Relaxed crystal structures

YSiB (I41md), relaxed in r2SCAN:
{"group": "I4_1md", "cell": {"a": 3.814, "c": 12.362}, "sites": [["Y", "4a", 0, 0, 0], ["B", "4a", 0, 0, 0.4135], ["Si", "4a", 0, 0, 0.5792]]}

YSiB (P63/mmc), relaxed in r2SCAN:
{"group": "P6_3/mmc", "cell": {"a": 3.553, "c": 8.305}, "sites": [["Y", "2a", 0, 0, 0], ["B", "2c", "1/3", "2/3", 0.25], ["Si", "2d", "1/3", "2/3", 0.75]]}

ScSiB (P-6m2), relaxed in r2SCAN:
{"group": "P-6m2", "cell": {"a": 3.462, "c": 3.761}, "sites": [["Sc", "1a", 0, 0, 0], ["B", "1d", "1/3", "2/3", 0.5], ["Si", "1f", "2/3", "1/3", 0.5]]}

YSiB (Imma), relaxed in r2SCAN:
{"group": "Imma", "cell": {"a": 3.597, "b": 4.015, "c": 12.472}, "sites": [["Y", "4e", 0, 0.25, 0.6349], ["B", "4e", 0, 0.25, 0.2161], ["Si", "4e", 0, 0.25, 0.0505]]}

YSiB (Pmmm), relaxed in r2SCAN:
{"group": "Pmmm", "cell": {"a": 3.531, "b": 6.254, "c": 4.138}, "sites": [["Y", "1b", 0.5, 0, 0], ["Y", "1e", 0, 0.5, 0], ["B", "2n", 0, 0.1411, 0.5], ["Si", "2p", 0.5, 0.3128, 0.5]]}

ScSiB (I41md), relaxed in PBEsol:
{"group": "I4_1md", "cell": {"a": 3.546, "c": 12.004}, "sites": [["Sc", "4a", 0, 0, 0], ["B", "4a", 0, 0, 0.4162], ["Si", "4a", 0, 0, 0.5826]]}
